Relaxed structures: amorphous SiO2/HfO2 with an oxide layer of 50% Ga and 50% Ra

Each slab has the added oxide between SiO2 below and HfO2 above. Learned potentials melted, quenched and relaxed it. DFT then relaxed only its middle, for up to 12 steps.

A slab (Ga4Hf24O106Ra4Si24), relaxed in r2SCAN:
162
Lattice="10.5 0 0 0 10.5 0 0 0 30" pbc="T T F"
O 2.688 8.373 5.472
O 5.634 8.903 5.512
O 8.114 7.74 5.569
O 8.917 5.226 5.804
O 0.233 7.231 5.793
O 9.83 2.774 6.017
O 2.514 5.866 6.142
O 7.098 3.295 6.221
Si 9.237 6.753 6.232
Si 4.132 8.754 6.174
O 1.936 1.716 6.292
Si 1.753 7.309 6.319
Si 7.04 8.724 6.316
O 4.581 2.198 6.482
Si 8.638 3.799 6.517
O 4.945 4.82 6.463
O 7.721 10.191 6.535
Si 0.407 1.832 6.844
O 3.812 10.216 6.782
O 10.269 0.332 6.888
Si 5.612 3.394 6.886
Si 3.354 1.25 6.993
Si 3.883 5.871 7.037
O 4.424 7.41 7.062
Si 8.854 0.055 7.648
O 6.888 8.104 7.838
O 9.16 6.843 7.855
O 1.863 7.658 7.939
O 8.757 3.938 8.144
O 0.353 2.418 8.382
O 8.46 1.379 8.498
O 5.71 3.415 8.49
O 3.043 1.366 8.562
O 3.432 5.638 8.592
Si 8.254 7.881 8.709
O 9.001 9.326 8.692
Si 9.342 2.672 8.976
Si 2.546 6.866 9.217
Si 5.348 3.798 10.006
O 3.502 7.924 10.039
Si 3.176 1.871 10.055
O 7.749 7.268 10.113
O 3.771 3.375 10.215
O 5.788 5.34 10.163
O 1.397 6.341 10.2
O 9.405 2.822 10.593
O 1.754 1.523 10.745
O 4.253 0.886 10.775
Si 6.696 6.395 11.022
O 6.162 2.936 11.108
Si 4.089 8.013 11.547
O 5.528 7.36 11.648
Si 1.456 6.048 11.788
O 1.347 9.576 12.022
Si 1.433 0.711 12.107
Si 9.441 2.425 12.196
O 1.883 4.652 12.237
O 7.485 5.711 12.2
Si 4.22 0.5 12.331
O 2.796 7.306 12.398
O 4.254 9.394 12.362
O 0.427 7.088 12.529
O 10.488 1.215 12.552
O 7.973 1.844 12.593
Si 6.484 2.468 12.624
O 2.799 0.985 13.021
Si 1.45 8.278 12.991
O 5.464 1.215 13.078
O 9.842 3.615 13.177
O 6.249 3.595 13.735
Ga 7.084 5.273 13.923
Ra 3.28 4.528 14.454
O 1.522 8.572 14.522
Si 9.904 4.182 14.737
O 8.684 5.276 14.759
O 5.891 6.311 14.812
O 0.745 4.897 15.184
O 9.555 2.966 15.81
O 4.21 8.901 16.007
Ra 5.435 0.673 16.111
Ga 2.522 8.181 16.059
O 3.268 6.494 16.201
Hf 5.232 7.156 16.436
O 3.95 2.938 16.51
Ra 9.525 7.003 16.671
Ga 8.323 3.285 17.116
O 6.669 8.343 17.31
O 1.348 8.749 17.334
O 7.295 1.833 17.374
O 7.821 4.997 17.351
Ra 1.528 1.858 17.838
Ga 4.483 4.091 17.768
O 5.332 5.743 17.941
O 5.691 0.062 19.029
O 5.71 3.352 19.033
O 0.36 3.883 18.953
O 3.118 3.873 19.045
O 0.35 6.827 19.115
O 2.859 10.32 19.111
O 8.287 3.356 19.222
O 2.958 6.912 19.221
O 8.022 7 19.208
Hf 7.003 8.879 19.217
O 8.319 10.457 19.158
Hf 7.06 5.114 19.25
Hf 1.802 8.588 19.288
Hf 6.967 1.655 19.444
Hf 1.593 5.269 19.637
O 0.148 1.6 20.328
O 5.457 8.438 20.389
O 0.209 8.926 20.473
Hf 4.178 0.04 20.59
Hf 9.729 3.419 20.642
Hf 4.306 3.388 20.723
O 5.485 5.306 20.658
Hf 9.48 6.963 20.679
Hf 9.538 0.035 20.766
Hf 4.264 6.897 20.766
O 5.502 1.714 20.905
O 8.238 5.209 21.043
O 3.038 1.76 21.125
O 0.258 5.226 21.133
O 8.21 8.703 21.146
O 8.204 1.706 21.178
O 2.954 5.174 21.225
O 2.988 8.712 21.164
O 4.122 3.471 22.81
O 9.373 3.464 22.812
O 4.128 6.964 22.81
O 9.377 6.966 22.809
O 4.127 10.462 22.812
O 9.376 10.463 22.811
O 1.597 3.464 23.007
O 6.847 3.465 23.006
O 1.603 6.967 23.001
O 6.852 6.966 23.009
O 1.6 10.465 23.007
O 6.85 10.464 23.003
Hf 2.713 1.715 23.296
Hf 7.964 1.715 23.296
Hf 2.715 5.216 23.294
Hf 7.964 5.215 23.295
Hf 2.719 8.716 23.295
Hf 7.968 8.715 23.297
Hf 0.127 3.464 24.395
Hf 5.376 3.465 24.393
Hf 0.134 6.965 24.391
Hf 5.381 6.965 24.395
Hf 0.131 10.463 24.395
Hf 5.384 10.463 24.394
O 1.277 1.714 24.823
O 4.087 1.721 24.764
O 6.527 1.713 24.819
O 9.336 1.716 24.768
O 1.277 5.215 24.817
O 4.084 5.218 24.77
O 6.526 5.214 24.82
O 9.337 5.218 24.766
O 1.283 8.713 24.818
O 4.092 8.714 24.77
O 6.533 8.716 24.821
O 9.343 8.716 24.769

A slab (Ga4Hf24O106Ra4Si24), relaxed in r2SCAN:
162
Lattice="10.5 0 0 0 10.5 0 0 0 29" pbc="T T F"
O 8.064 9.692 5.042
O 6.904 7.275 5.283
O 8.141 2.042 5.483
O 1.143 9.414 5.547
O 1.685 6.778 5.553
O 9.667 7.594 5.557
O 4.306 6.373 5.679
Si 8.178 8.204 5.747
O 1.596 1.596 5.861
O 2.412 4.269 5.921
Si 8.206 0.493 6.037
Si 0.683 7.931 6.081
O 10.346 3.455 6.235
Si 2.838 5.842 6.206
Si 5.647 7.048 6.335
Si 0.858 0.258 6.428
Si 1.409 3.101 6.494
O 9.749 0.4 6.551
Si 8.802 3.103 6.56
O 8.108 4.556 6.735
O 6.993 0.261 7.131
O 5.395 8.51 7.065
O 7.948 8.412 7.368
O 6.148 6.028 7.483
O 0.767 7.976 7.711
O 2.857 6.079 7.8
Si 6.639 9.309 7.8
O 8.52 2.298 7.956
O 1.36 10.481 7.951
O 1.627 2.932 8.081
Si 7.375 5.182 8.052
Si 0.899 9.18 8.802
O 6.852 3.969 8.986
O 8.264 6.064 9.127
Si 7.62 2.57 9.294
Si 3.154 5.792 9.349
O 6.337 9.396 9.365
Si 1.669 3.34 9.592
O 4.691 6.204 9.586
O 6.6 1.435 9.726
O 2.975 4.244 9.735
O 10.09 9.494 9.672
O 2.191 8.977 9.816
O 0.326 4.169 10.003
O 2.239 6.591 10.461
Si 6.491 0.025 10.572
O 1.736 2.061 10.583
O 8.633 2.754 10.559
Si 8.217 6.37 10.732
Si 9.713 3.801 11.12
Si 5.123 6.342 11.136
Si 2.72 8.052 11.052
Si 9.296 9.29 11.069
O 8.015 10.231 11.146
O 9.013 7.702 11.154
O 6.708 6.582 11.292
O 8.932 5.146 11.563
O 4.254 7.687 11.579
O 5.45 0.03 11.728
O 4.79 4.882 11.78
Si 1.508 2.362 12.154
O 10.48 3.002 12.352
O 2.136 8.814 12.376
O 10.183 9.757 12.354
O 2.491 3.541 12.633
O 1.623 0.959 12.969
Si 3.912 4.317 13.035
Si 1.107 9.863 13.096
O 4.625 3.14 13.875
O 3.705 5.658 13.855
Ra 4.514 9.95 14.128
Ra 8.097 1.788 14.367
O 1.144 9.568 14.656
O 7.034 10.002 14.934
O 1.361 5.945 15.195
Si 4.973 3.085 15.537
O 6.528 3.446 15.544
Ra 1.405 2.852 15.755
Hf 3.217 6.138 15.755
Ra 6.936 6.132 15.817
O 4.299 7.76 15.938
O 4.4 1.626 15.959
Ga 0.023 9.626 16.132
O 9.875 0.847 16.192
O 4.069 4.322 16.204
O 9.436 4.742 16.237
Ga 10.427 6.276 16.173
O 9.634 7.966 16.217
Ga 6.977 9.77 16.675
O 6.299 8.396 17.678
O 6.162 0.438 17.815
O 2.861 6.418 17.752
O 2.747 2.501 17.862
O 0.573 9.569 17.932
O 8.474 9.775 17.927
O 8.246 2.731 18.027
O 3.454 9.778 18.009
O 0.22 2.835 18.086
O 5.413 6.007 18.097
O 0.259 6.273 18.054
O 8.257 6.317 18.112
Hf 4.3 7.916 18.149
Hf 4.257 1.182 18.231
O 5.356 2.973 18.228
Hf 9.461 1.124 18.35
Hf 9.388 4.468 18.382
Hf 9.451 7.999 18.512
Ga 4.399 4.505 18.597
Hf 1.657 2.728 19.547
Hf 1.682 6.261 19.547
Hf 6.825 9.797 19.545
Hf 6.85 2.717 19.59
O 2.811 4.517 19.552
Hf 6.824 6.308 19.617
Hf 1.852 9.75 19.569
O 2.827 7.961 19.726
O 2.829 1.01 19.835
O 8.05 0.965 19.835
O 7.961 4.503 19.8
O 0.286 0.967 19.918
O 8.031 8.1 19.911
O 0.271 4.558 19.998
O 0.292 8.006 20.023
O 5.45 8.055 19.991
O 5.463 0.991 20.055
O 5.527 4.57 20.144
O 1.409 2.775 21.69
O 6.664 2.772 21.698
O 1.413 6.271 21.69
O 6.664 6.265 21.695
O 1.409 9.768 21.689
O 6.658 9.774 21.697
O 4.134 2.771 21.883
O 9.385 2.775 21.894
O 4.137 6.271 21.891
O 9.385 6.275 21.887
O 4.133 9.774 21.892
O 9.379 9.771 21.881
Hf 5.249 1.023 22.181
Hf 10.494 1.021 22.17
Hf 0 4.525 22.175
Hf 5.251 4.52 22.178
Hf 5.247 8.022 22.178
Hf 10.498 8.025 22.171
Hf 2.661 2.771 23.274
Hf 7.912 2.772 23.285
Hf 2.661 6.27 23.277
Hf 7.914 6.271 23.279
Hf 2.658 9.771 23.276
Hf 7.912 9.771 23.278
O 1.362 1.021 23.642
O 1.365 8.023 23.646
O 6.618 8.021 23.648
O 3.803 1.026 23.702
O 6.615 1.025 23.657
O 9.057 1.017 23.698
O 1.363 4.526 23.652
O 3.805 4.517 23.697
O 6.615 4.521 23.656
O 9.059 4.526 23.703
O 3.807 8.02 23.702
O 9.06 8.024 23.699

A slab (Ga4Hf24O106Ra4Si24), relaxed in r2SCAN:
162
Lattice="10.5 0 0 0 10.5 0 0 0 29" pbc="T T F"
O 3.106 8.949 5.014
O 0.48 10.253 5.044
O 5.95 8.423 5.166
O 4.925 0.256 5.495
O 8.492 9.428 5.602
O 8.967 1.576 5.744
Si 4.584 9.181 5.692
Si 1.683 9.349 5.738
O 7.892 6.78 5.841
Si 9.61 0.079 5.922
Si 7.364 8.308 6.01
O 0.907 7.991 6.131
O 6.48 2.259 6.258
O 8.209 4.13 6.434
O 10.202 5.732 6.553
Si 5.309 1.259 6.699
Si 8.014 2.541 6.666
Si 8.597 5.654 6.785
O 2.145 10.183 7.049
O 3.987 2.076 7.068
Si 0.682 6.831 7.209
O 4.511 8.769 7.286
O 10.131 0.107 7.479
O 2.105 6.207 7.581
O 7.072 8.589 7.593
Si 1.116 0.447 8.043
O 5.833 0.377 7.962
O 1.533 2.036 8.028
O 8.243 2.182 8.238
Si 5.747 9.278 8.232
Si 3.064 2.583 8.266
O 3.358 4.165 8.333
O 8.265 6.064 8.334
O 0.012 7.313 8.614
Si 2.675 5.5 8.901
Si 9.155 6.911 9.373
O 1.233 10.266 9.477
O 3.354 1.898 9.718
O 3.618 6.596 9.703
O 8.597 8.353 9.726
Si 7.925 1.83 9.797
O 5.697 9 9.793
O 1.518 5.116 9.981
O 8.415 0.332 10.16
O 6.34 1.899 10.225
O 9.327 6.069 10.707
O 8.722 2.779 10.848
Si 8.751 9.44 10.877
Si 1.331 9.824 11.007
Si 3.386 7.277 11.185
O 2.277 8.503 11.175
Si 2.917 1.974 11.281
Si 5.888 9.032 11.407
O 10.282 9.532 11.518
Si 1.723 4.857 11.587
O 2.044 0.63 11.749
Si 5.778 1.588 11.736
O 2.071 3.284 11.658
O 4.787 7.872 11.821
O 7.492 8.94 11.849
O 5.514 10.493 11.963
O 4.31 2.16 12.053
O 2.794 6.023 12.072
Si 9.406 5.712 12.274
Si 8.364 2.988 12.45
O 0.398 5.066 12.478
O 8.265 4.619 12.604
O 6.879 2.267 12.713
O 9.369 6.999 13.216
O 9.3 2.37 13.556
O 4.772 4.254 13.934
O 6.453 7.697 14.323
Ga 8.308 7.966 14.3
O 2.325 3.458 14.596
Ra 0.811 1.339 14.794
Si 3.888 3.299 14.925
O 8.642 9.69 14.858
Hf 5.403 5.821 14.975
O 4.496 1.748 15.118
O 7.071 4.801 15.455
Ra 1.123 5.967 15.562
O 3.672 6.656 15.581
Ra 7.465 2.129 15.711
Ga 6.219 8.571 15.996
O 8.746 7.288 16.05
O 4.464 9.219 16.211
O 4.27 4.028 16.399
O 5.946 6.884 16.75
O 0.669 8.922 16.665
Hf 4.002 0.61 16.791
O 2.433 1.88 16.848
Hf 9.189 9.317 16.828
O 9.404 4.088 16.884
Hf 7.998 5.604 17.014
Ga 4.114 7.548 17.193
O 7.146 9.374 17.344
O 9.418 0.741 17.421
Ga 2.977 3.458 17.622
O 5.563 0.825 17.906
O 1.758 4.755 18.047
O 2.535 7.337 18.136
O 2.754 10.271 18.298
O 6.622 5.133 18.373
O 9.526 6.055 18.451
Hf 1.256 8.929 18.593
Hf 10.289 3.984 18.764
O 9.648 8.99 18.844
O 5 8.027 18.897
O 0.811 2.23 19.222
O 3.582 2.734 19.193
O 8.819 2.771 19.339
Hf 6.114 9.734 19.253
Hf 9.582 0.94 19.466
Ra 6.197 2.805 19.706
Hf 2.283 6.056 19.741
Hf 2.584 1.167 19.823
Hf 6.079 6.443 19.789
O 7.37 8.052 19.838
Hf 9.253 7.219 20.014
O 0.894 7.543 20.04
O 7.709 0.214 20.138
O 4.234 5.513 20.231
O 0.866 10.411 20.214
O 4.42 0.082 20.314
O 0.707 4.983 20.362
O 7.861 5.593 20.462
O 2.533 1.307 21.954
O 6.034 1.307 21.958
O 9.534 1.308 21.958
O 2.535 6.559 21.963
O 6.034 6.555 21.961
O 9.537 6.559 21.96
O 2.537 4.032 22.153
O 6.036 4.028 22.154
O 9.537 4.032 22.158
O 2.537 9.28 22.156
O 6.037 9.278 22.152
O 9.536 9.28 22.154
Hf 0.787 5.147 22.445
Hf 4.287 5.146 22.443
Hf 7.787 5.144 22.442
Hf 0.785 10.395 22.439
Hf 4.288 10.393 22.438
Hf 7.787 10.395 22.441
Hf 2.536 2.557 23.54
Hf 6.036 2.556 23.544
Hf 9.536 2.557 23.544
Hf 2.535 7.809 23.548
Hf 6.036 7.808 23.544
Hf 9.536 7.808 23.545
O 0.786 1.262 23.911
O 4.286 1.261 23.909
O 7.787 1.261 23.915
O 0.785 6.513 23.919
O 4.288 6.512 23.916
O 7.787 6.512 23.914
O 0.789 3.702 23.968
O 4.286 3.703 23.968
O 7.785 3.702 23.97
O 0.785 8.956 23.968
O 4.287 8.954 23.968
O 7.784 8.953 23.969

A slab (Ga4Hf24O106Ra4Si24), relaxed in r2SCAN:
162
Lattice="10.5 0 0 0 10.5 0 0 0 29" pbc="T T F"
O 5.563 3.87 5.002
O 8.309 4.967 5.016
O 2.836 3.386 5.236
O 0.028 6.51 5.275
O 0.514 9.245 5.391
O 0.252 3.848 5.499
O 1.137 1.319 5.694
Si 7.028 4.199 5.704
Si 9.777 5.136 5.738
O 6.629 0.207 5.896
O 9.182 0.542 5.915
O 7.637 2.713 5.912
Si 4.324 3.213 5.878
O 4.456 1.588 6.007
Si 1.472 2.885 5.972
Si 0.607 7.782 6.106
O 4.326 9.26 6.055
Si 0.201 0.11 6.226
Si 5.103 0.162 6.448
Si 7.81 1.194 6.412
O 2.194 7.564 6.424
O 6.644 5.121 6.999
Si 3.623 8.075 6.994
O 4.559 6.758 7.208
O 4.365 4.037 7.3
O 9.522 5.233 7.325
O 10.154 7.907 7.429
O 1.792 2.909 7.564
Si 5.218 5.362 7.767
O 0.399 10.289 7.848
O 7.838 1.337 8.013
O 5.194 0.178 8.056
O 3.38 8.829 8.42
Si 10.381 8.952 8.661
Si 9.405 4.802 8.871
Si 1.605 3.295 9.079
O 8.156 3.801 9.068
O 8.829 9.265 9.127
Si 4.744 9.511 9.074
O 6.099 8.564 9.195
O 0.129 3.86 9.315
Si 7.874 2.226 9.377
O 5.426 5.476 9.351
O 2.6 4.496 9.516
O 9.417 6.126 9.828
O 0.625 8.218 9.879
Si 7.501 8.972 9.998
O 1.831 2.077 10.127
O 6.411 2.273 10.051
O 8.92 1.673 10.51
O 4.401 10.116 10.53
Si 10.475 6.972 10.739
O 7.019 10.319 10.802
Si 5.092 5.372 10.934
Si 2.408 5.07 11.022
O 7.865 7.93 11.143
O 1.096 5.929 11.158
O 4.803 3.796 11.302
O 3.646 6.049 11.3
Si 5.941 2.693 11.534
Si 5.604 10.337 11.609
Si 1.769 2.313 11.738
O 6.139 5.99 11.912
O 9.982 10.164 11.932
Si 9.482 1.206 11.951
O 2.209 3.845 12.079
O 10.18 7.548 12.226
O 5.489 1.314 12.306
O 0.249 2.166 12.291
O 7.054 3.434 12.447
O 2.688 1.246 12.483
Ga 6.727 7.569 12.503
O 5.582 9.126 12.672
Si 10.346 8.97 12.967
O 8.592 1.3 13.328
O 1.411 9.166 13.484
Ga 2.371 0.167 13.835
Ga 7.796 2.814 13.897
O 7.029 7.313 14.251
O 9.499 8.852 14.318
Ra 1.618 6.777 15.183
O 9.599 5.646 15.26
O 3.077 0.415 15.396
Ra 5.258 9.226 15.366
O 7.808 3.123 15.628
Hf 8.489 7.389 15.551
Ra 9.525 0.352 16.12
Ga 9.154 4.248 16.274
O 7.599 9.062 16.444
O 0.012 2.98 16.473
O 3.671 7.54 16.72
O 10.387 7.861 16.841
O 7.607 6.617 17.148
Ra 3.767 2.382 17.212
O 6.091 1.374 18.113
O 8.933 4.282 18.23
O 1.903 4.052 18.273
Hf 7.283 8.191 18.307
O 5.44 9.358 18.251
Hf 0.256 2.888 18.419
O 5.66 4.064 18.403
O 9.03 9.535 18.474
Hf 3.939 7.992 18.569
O 1.197 1.196 18.679
O 9.033 1.736 18.739
O 2.008 8.895 18.665
Hf 7.218 2.813 18.84
Hf 0.059 8.155 18.751
O 5.797 7.023 19.195
O 3.464 6.309 19.541
O 8.72 7.231 19.518
O 3.738 1.173 19.619
O 0.528 6.362 19.607
Hf 5.497 0.249 19.819
Hf 5.321 5.244 19.916
Hf 2.054 5.021 19.97
Hf 9.136 5.399 19.967
Hf 2.162 10.466 19.954
Hf 8.785 0.198 20.055
O 7.108 1.533 20.408
O 0.174 3.917 20.396
O 7.305 4.355 20.41
O 3.854 9.27 20.448
O 7.21 9.424 20.356
O 3.753 4.016 20.537
O 0.176 9.604 20.453
O 1.99 0.04 22.097
O 5.495 0.038 22.096
O 8.993 0.042 22.097
O 1.999 5.291 22.11
O 5.498 5.29 22.11
O 9 5.295 22.116
O 1.994 2.764 22.302
O 5.497 2.763 22.299
O 8.996 2.767 22.305
O 1.998 8.011 22.294
O 5.496 8.009 22.295
O 8.997 8.014 22.303
Hf 0.247 3.882 22.598
Hf 3.746 3.879 22.591
Hf 7.246 3.881 22.596
Hf 0.248 9.129 22.579
Hf 3.747 9.127 22.577
Hf 7.245 9.127 22.581
Hf 1.993 1.289 23.685
Hf 5.494 1.289 23.684
Hf 8.993 1.289 23.686
Hf 2 6.544 23.692
Hf 5.497 6.543 23.693
Hf 8.999 6.546 23.699
O 3.745 10.496 24.048
O 0.244 2.436 24.119
O 3.744 2.437 24.114
O 7.243 2.436 24.118
O 0.254 5.248 24.074
O 3.75 5.247 24.065
O 7.247 5.248 24.071
O 0.251 7.692 24.113
O 3.748 7.692 24.113
O 7.245 7.691 24.114
O 0.242 10.494 24.054
O 7.243 10.494 24.053

A slab (Ga4Hf24O106Ra4Si24), relaxed in r2SCAN:
162
Lattice="10.5 0 0 0 10.5 0 0 0 29" pbc="T T F"
O 8.124 0.929 5.058
O 7.974 6.078 5.202
O 0.269 1.223 5.33
O 9.106 3.44 5.258
O 7.489 8.835 5.275
O 5.513 0.102 5.371
Si 9.298 1.867 5.696
Si 7.098 10.354 5.719
O 2.879 0.58 5.87
O 4.642 2.486 5.963
Si 8.251 4.642 5.98
O 5.643 7.14 5.995
Si 7.268 7.373 5.955
O 1.047 9.253 6.134
O 6.774 4.021 6.18
O 4.247 4.987 6.217
Si 1.318 0.357 6.25
Si 4.408 0.924 6.254
O 2.831 7.26 6.314
Si 5.257 3.793 6.649
Si 4.265 6.544 6.637
Si 1.547 7.996 7.041
O 7.22 0.104 7.331
O 9.171 1.807 7.316
O 0.276 7.023 7.323
O 9.016 5.047 7.369
O 8.074 7.434 7.389
O 4.71 0.629 7.844
O 1.049 0.831 7.787
Si 9.333 6.546 7.943
O 5.75 8.758 8.148
O 5.366 3.629 8.261
O 4.401 6.579 8.259
O 2.059 8.61 8.448
Si 6.03 10.327 8.385
Si 10.263 1.562 8.468
O 2.837 3.448 8.821
O 0.243 3.048 9.009
Si 5.186 7.643 9.169
Si 4.342 3.23 9.453
O 9.356 6.549 9.541
O 9.724 0.769 9.745
Si 1.54 3.493 9.835
O 6.41 0.17 9.885
Si 2.597 8.677 9.949
O 6.279 6.855 10.006
O 4.179 1.709 10.112
O 4.173 8.437 10.127
O 2.351 10.216 10.39
O 9.829 8.859 10.641
O 1.482 4.859 10.68
O 1.842 7.489 10.692
O 4.776 4.05 10.782
Si 2.942 1.1 10.914
Si 9.393 7.346 10.948
O 1.763 2.276 10.971
Si 9.598 10.392 11.101
Si 6.67 0.643 11.43
O 6.659 2.266 11.43
O 7.162 4.844 11.473
Si 6.74 6.424 11.495
Si 1.407 6.225 11.573
O 8.155 0.11 11.756
Si 6.045 3.701 11.794
O 8.021 7.365 11.773
O 10.365 6.522 11.94
O 0.166 0.192 12.258
O 5.657 0.018 12.473
O 3.043 0.946 12.555
O 5.674 6.664 12.636
O 3.586 8.458 12.919
Ga 1.255 1.359 12.981
O 2.201 6.199 12.957
O 5.562 3.811 13.349
Ga 4.177 10.083 13.389
Si 2.928 7.353 13.905
Ga 5.296 5.58 14.024
O 8.012 1.938 14.528
O 0.95 2.053 14.541
O 3.907 6.418 14.799
O 1.995 8.256 14.889
O 4.013 0.011 15.142
Ga 7.114 3.419 15.136
O 6.439 5.217 15.391
Hf 9.735 2.018 15.648
O 8.908 3.974 15.612
Ra 9.93 8.334 15.579
O 9.261 0.274 16.249
Ra 6.629 10.474 16.435
O 6.068 2.618 16.459
Ra 3.248 2.653 16.503
Hf 2.899 9.343 16.466
O 0.605 6.128 16.629
O 8.332 6.716 17.067
Hf 9.552 4.973 17.191
O 5.647 7.945 17.178
O 0.233 3.092 17.305
Hf 6.371 6.106 17.275
O 1.356 10.14 17.255
O 2.966 7.659 17.445
O 4.804 4.655 17.85
O 4.103 10.036 17.996
O 7.662 4.542 18.112
Hf 1.468 6.624 18.4
Hf 6.27 3.077 18.464
O 0.32 8.098 18.748
O 4.539 2.095 18.805
O 7.264 1.379 18.882
O 10.127 1.207 19.006
O 0.151 5.103 18.986
Hf 4.508 8.098 18.958
O 5.769 6.549 19.323
Hf 0.776 10.063 19.294
Hf 0.661 3.008 19.374
O 2.043 1.344 19.469
O 3.119 6.661 19.662
Hf 3.907 0.514 19.799
Hf 4.205 4.984 19.803
Ra 8.523 6.947 19.87
O 2.452 3.974 20.107
Hf 8.59 1.196 20.243
O 2.543 9.393 20.187
O 5.473 9.425 20.171
O 5.873 3.926 20.316
O 9.371 9.702 20.297
O 9.398 3.117 20.373
O 0.657 0.152 21.919
O 4.157 0.159 21.916
O 7.657 0.159 21.918
O 0.661 5.402 21.923
O 4.158 5.41 21.92
O 7.657 5.412 21.923
O 0.66 2.876 22.113
O 4.159 2.884 22.116
O 7.662 2.885 22.111
O 0.658 8.126 22.104
O 4.159 8.133 22.118
O 7.657 8.133 22.116
Hf 2.408 3.997 22.405
Hf 5.91 4.002 22.401
Hf 9.412 4 22.404
Hf 2.407 9.246 22.397
Hf 5.908 9.25 22.403
Hf 9.409 9.248 22.398
Hf 0.658 1.409 23.504
Hf 4.157 1.411 23.501
Hf 7.659 1.415 23.5
Hf 0.658 6.663 23.502
Hf 4.157 6.661 23.507
Hf 7.658 6.665 23.507
O 2.407 0.116 23.869
O 5.905 0.121 23.872
O 9.407 0.118 23.871
O 2.406 2.558 23.933
O 5.911 2.562 23.926
O 9.409 2.561 23.93
O 2.411 5.369 23.877
O 5.906 5.371 23.875
O 9.409 5.371 23.876
O 2.403 7.811 23.928
O 5.909 7.813 23.935
O 9.412 7.813 23.927

A slab (Ga4Hf24O106Ra4Si24), relaxed in r2SCAN:
162
Lattice="10.5 0 0 0 10.5 0 0 0 29" pbc="T T F"
O 4.651 5.591 5.125
O 7.371 4.934 5.153
O 6.246 7.569 5.34
O 1.428 1.684 5.4
O 9.384 2.866 5.395
O 2.756 3.813 5.361
Si 6.162 5.963 5.642
O 9.777 0.232 5.665
O 4.251 1.66 5.827
Si 3.29 5.213 5.944
Si 10.389 1.69 5.969
Si 2.782 2.344 6.049
O 6.855 2.518 6.005
Si 8.045 3.649 5.981
O 2.093 6.323 5.956
O 6.211 10.37 5.966
O 8.3 8.687 6.113
O 0.492 8.458 6.303
Si 6.706 8.83 6.286
Si 5.757 1.38 6.44
Si 9.676 9.382 6.548
Si 1.117 7.121 6.995
O 6.214 5.723 7.248
O 8.59 4.231 7.421
O 3.717 4.89 7.474
O 10.267 6.33 7.48
O 10.495 1.789 7.6
O 2.528 2.356 7.668
O 6.161 8.542 7.783
O 5.701 1.542 8.053
O 9.468 9.701 8.119
Si 9.78 4.975 8.247
O 0.676 4.146 8.285
Si 5.046 5.304 8.279
O 2.06 7.514 8.266
Si 1.121 2.605 8.442
O 5.663 4.103 9.126
O 4.699 6.684 9.068
Si 5.266 8.213 9.097
O 4.114 9.388 9.107
O 1.473 10.1 9.101
Si 5.612 2.501 9.342
Si 10.393 9.742 9.46
O 9.32 5.141 9.782
Si 1.431 7.423 9.817
O 1.441 2.193 9.948
O 10.488 8.173 9.895
O 4.154 2.278 9.955
Si 2.801 9.706 9.982
O 6.886 2.089 10.23
O 1.176 6.011 10.53
O 5.993 8.243 10.533
O 9.911 0.14 10.717
Si 2.841 1.953 10.766
O 2.443 8.302 10.759
O 2.958 0.352 11.115
Si 10.264 5.373 11.092
O 7.178 10.232 11.539
Si 6.989 1.348 11.665
O 0.215 4.067 11.89
O 2.683 2.907 12.031
O 9.415 6.344 12.046
Si 6.369 8.903 11.96
Si 9.726 0.728 12.25
O 8.436 1.741 12.32
O 5.62 1.687 12.4
O 0.482 1.653 12.709
Si 1.23 3.112 12.741
O 7.322 7.846 12.758
O 5.129 9.288 12.943
Si 8.479 6.818 13.27
O 9.674 10.088 13.378
Ga 4.786 0.562 13.545
Ra 2.023 8.644 14.027
O 1.505 3.58 14.209
O 7.798 5.665 14.174
O 3.11 0.682 14.3
O 9.474 7.526 14.363
O 2.859 6.284 14.941
Ga 9.245 9.251 14.995
O 5.579 1.221 15.08
Ra 5.351 6.687 15.373
Ra 9.862 2.2 15.688
O 0.119 5.141 15.747
Hf 2.087 4.761 15.887
O 7.833 10.03 15.879
Hf 8.834 5.811 16.023
O 0.284 9.46 16.015
Hf 3.434 1.644 16.054
O 4.256 3.619 16.113
Ga 6.034 10.417 16.242
O 4.631 9.163 16.266
O 1.846 2.704 16.619
O 7.83 4.028 16.602
O 8.009 7.559 16.636
O 2.525 0.231 17.401
Hf 5.825 3.458 17.379
O 4.929 1.335 17.496
O 2.437 5.443 17.8
O 5.887 5.405 17.774
O 9.425 0.245 17.87
Hf 8.104 9.051 17.947
O 9.337 5.597 18.005
Hf 0.805 9.764 17.994
O 6.287 9.954 18.133
Hf 4.048 9.494 18.217
Ga 8.517 4.007 18.544
O 7.532 2.356 18.581
O 2.231 8.434 18.599
O 9.97 8.331 18.686
O 10.051 3.04 18.927
O 4.575 7.678 18.939
O 5.179 3.073 19.228
Ra 2.385 2.834 19.332
Hf 2.617 6.559 19.376
O 7.544 7.696 19.385
Hf 5.958 1.221 19.494
Hf 5.955 6.351 19.513
Hf 9.375 1.312 19.573
Hf 9.428 6.679 19.622
O 0.631 0.317 19.846
O 4.305 0.102 19.947
O 7.793 5.167 20.01
O 7.73 0.214 20.104
O 4.159 5.438 20.114
O 0.779 5.813 20.053
O 2.477 1.407 21.704
O 5.972 1.405 21.698
O 9.481 1.408 21.696
O 2.478 6.655 21.7
O 5.975 6.656 21.7
O 9.478 6.659 21.698
O 2.476 4.133 21.894
O 5.973 4.135 21.889
O 9.474 4.136 21.89
O 2.478 9.382 21.892
O 5.974 9.384 21.896
O 9.477 9.388 21.892
Hf 0.729 0.004 22.184
Hf 4.225 0.003 22.189
Hf 7.725 0.002 22.183
Hf 0.725 5.253 22.183
Hf 4.224 5.254 22.185
Hf 7.724 5.253 22.183
Hf 2.475 2.669 23.285
Hf 5.973 2.668 23.279
Hf 9.475 2.667 23.278
Hf 2.476 7.918 23.283
Hf 5.975 7.917 23.284
Hf 9.476 7.92 23.28
O 7.726 1.378 23.649
O 0.726 1.379 23.655
O 4.226 1.38 23.658
O 0.723 3.82 23.709
O 4.225 3.821 23.711
O 7.722 3.818 23.705
O 0.726 6.63 23.652
O 4.225 6.628 23.655
O 7.727 6.629 23.652
O 0.726 9.071 23.709
O 4.224 9.07 23.716
O 7.726 9.069 23.709
